Relaxed structures: amorphous Hf36Al33Si31 oxide

A learned potential made each cell by melting and quenching, and DFT then relaxed it at 0 K.

A cell of the glass, with its volume free (Al12Hf13O66Si11), relaxed in r2SCAN+rVV10:
102
Lattice="10.9201 0 0 0 10.9201 0 0 0 10.9201" pbc="T T T"
O 1.3 3.148 0.04
Hf 1.316 5.466 0.047
O 5.025 3.604 0.179
O 3.488 9.037 0.228
O 9.298 2.895 0.344
Hf 8.808 4.964 0.355
O 3.084 1.067 0.547
O 6.663 1.554 0.517
O 5.614 6.207 0.542
O 3.154 5.351 0.652
O 7.525 9.362 0.846
Si 1.852 2.068 1.091
Al 9.871 1.472 1.226
Al 8.712 8.015 1.225
Hf 5.594 8.091 1.27
Al 6.234 3.1 1.351
Al 3.477 10.393 1.351
O 9.629 6.393 1.553
O 10.076 9.025 1.677
O 5.193 10.265 1.703
O 0.602 1.263 1.763
O 7.504 4.163 1.986
Hf 7.112 10.847 2.017
O 2.583 2.904 2.244
O 0.865 4.942 2.25
O 7.267 7.563 2.447
O 2.202 9.876 2.399
O 8.669 1.243 2.469
O 5.137 2.703 2.577
Al 0.505 9.456 2.616
O 4.248 7.829 2.652
Si 1.877 4.001 3.17
O 1.167 7.846 3.3
Hf 10.667 6.413 3.427
Al 2.853 8.473 3.443
Si 7.552 4.441 3.64
O 3.67 0.691 3.791
O 6.263 0.864 3.836
Si 4.894 1.74 3.801
O 8.05 10.092 3.752
O 2.976 4.888 3.927
O 8.623 5.624 3.9
O 10.835 10.468 4.02
O 6.133 4.997 4.133
Al 7.807 7.217 4.092
O 9.486 7.868 4.327
O 1.132 3.032 4.352
O 8.13 3.163 4.43
Hf 8.112 1.044 4.659
Al 0.552 1.19 4.691
Al 9.446 9.534 4.689
O 3.138 9.271 4.944
O 0.355 5.489 4.981
O 4.778 2.662 5.138
Si 3.225 10.839 5.241
Hf 4.473 4.786 5.255
O 9.939 1.677 5.377
O 7.038 7.636 5.546
O 1.849 0.646 5.649
Al 1.194 4.236 5.792
O 8.817 10.217 6.203
O 4.375 0.313 6.317
O 4.823 6.448 6.28
O 7.3 1.788 6.387
Hf 9.052 3.211 6.516
O 2.75 4.428 6.523
Si 5.953 7.511 6.697
O 7.861 4.672 6.948
Hf 5.355 1.847 7.017
O 0.096 3.656 7.019
O 5.111 3.941 7.111
O 5.488 8.891 7.301
Si 8.783 10.093 7.847
Al 3.362 4.263 8.178
O 6.671 6.762 8.162
Hf 6.501 4.704 8.344
O 10.325 10.155 8.346
O 8.223 8.686 8.41
O 9.244 2.743 8.472
O 7.91 0.307 8.582
O 3.639 2.515 8.573
O 3.021 8.73 8.714
Al 4.682 9.297 8.778
O 6.255 2.445 8.856
O 0.747 1.361 9.108
Hf 0.292 3.28 9.063
O 1.853 4.674 9.072
O 4.878 0.082 9.157
O 4.531 5.221 9.221
Si 7.254 7.818 9.347
Si 0.056 10.917 9.612
Hf 8.039 1.859 9.788
O 5.873 8.473 9.943
O 7.441 4.265 10.04
Hf 4.608 1.731 10.061
O 10.406 4.932 10.104
Si 2.237 8.721 10.113
O 1.149 9.952 10.318
O 8.126 7.073 10.533
O 1.451 7.361 10.516
O 9.729 0.49 10.633
Si 4.561 5.174 10.872

A cell of the glass, with its volume free (Al12Hf13O66Si11), relaxed in r2SCAN+rVV10:
102
Lattice="10.7996 0 0 0 10.7996 0 0 0 10.7996" pbc="T T T"
O 8.014 5.646 0.043
O 7.838 2.977 0.218
O 1.066 3.657 0.232
O 3.616 9.49 0.179
Hf 4.402 5.821 0.301
O 5.938 7.294 0.508
Si 7.35 4.381 0.823
O 1.038 0.685 0.936
Al 0.081 2.301 0.902
O 5.772 4.447 0.857
O 3.533 1.476 1.064
Al 10.049 8.131 1.068
Hf 2.703 3.283 1.378
O 3.424 7.286 1.361
O 1.003 8.383 1.503
O 9.637 9.813 1.497
O 5.909 10.526 1.53
Hf 4.98 8.702 1.574
Hf 7.87 0.375 1.934
Si 10.791 0.051 2.012
O 9.717 1.378 1.985
O 8.931 7.264 2.048
O 3.615 4.953 2.236
O 7.838 4.678 2.39
O 0.979 2.83 2.475
Hf 4.91 1.227 2.564
O 10.379 5.196 2.614
Al 2.239 7.822 2.573
O 6.777 2.006 2.711
Si 8.953 5.894 2.868
O 3.727 2.759 3.222
O 3.466 8.966 3.196
Al 10.648 3.729 3.457
O 5.771 8.333 3.509
O 0.552 10.509 3.497
Si 4.219 4.255 3.631
O 7.734 10.285 3.606
Al 7.282 3.389 3.84
O 1.725 6.737 3.795
O 9.066 3.187 4.025
O 5.739 4.297 4.006
O 4.511 0.488 4.266
O 8.549 6.101 4.414
Si 4.329 8.5 4.596
Al 6.922 9.162 4.66
O 3.098 4.575 4.849
O 4.113 6.894 4.858
Si 2.666 6.164 4.953
Si 0.434 0.072 5.091
O 0.447 3.665 5.076
O 9.911 0.866 5.464
O 1.829 0.827 5.556
O 7.284 2.744 5.569
O 5.354 9.341 5.633
O 2.933 9.064 5.692
O 8.129 8.556 5.797
O 0.299 9.486 6.019
Hf 3.869 0.157 6.089
Hf 9.365 2.815 6.057
Hf 1.825 2.853 6.179
O 1.887 6.467 6.329
Hf 8.421 6.381 6.365
O 6.486 6.041 6.635
Al 1.555 8.268 6.6
O 3.688 2.178 6.734
O 9.182 4.647 6.82
Al 9.455 9.133 6.794
O 5.817 0.812 7.106
Al 6.671 2.379 7.127
O 10.146 7.509 7.143
O 0.227 2.449 7.334
O 2.161 4.112 7.76
O 4.051 5.395 7.762
Si 5.651 5.414 7.816
O 8.159 2.146 8.025
O 5.869 3.746 7.966
Al 2.269 6.014 8.156
O 3.784 10.431 8.184
O 1.851 7.85 8.264
O 8.871 9.851 8.256
Si 5.266 0.212 8.537
Hf 3.881 3.203 8.607
O 8.308 6.742 8.653
O 0.448 5.489 8.771
Al 10.103 6.824 8.808
Hf 0.621 3.485 9.051
O 6.274 9.883 9.065
O 2.219 2.087 9.213
O 5.926 6.137 9.282
O 4.879 1.484 9.47
Si 7.854 9.8 9.489
O 1.376 9.964 9.637
Al 8.455 1.953 9.743
O 2.877 6.388 9.859
Si 7.288 6.877 10.037
O 10.137 2.224 10.059
Hf 2.754 0.378 10.169
O 10.617 7.658 10.261
Hf 1.932 8.207 10.315
O 8.062 0.33 10.449
O 3.622 3.999 10.432
O 7.909 8.439 10.396
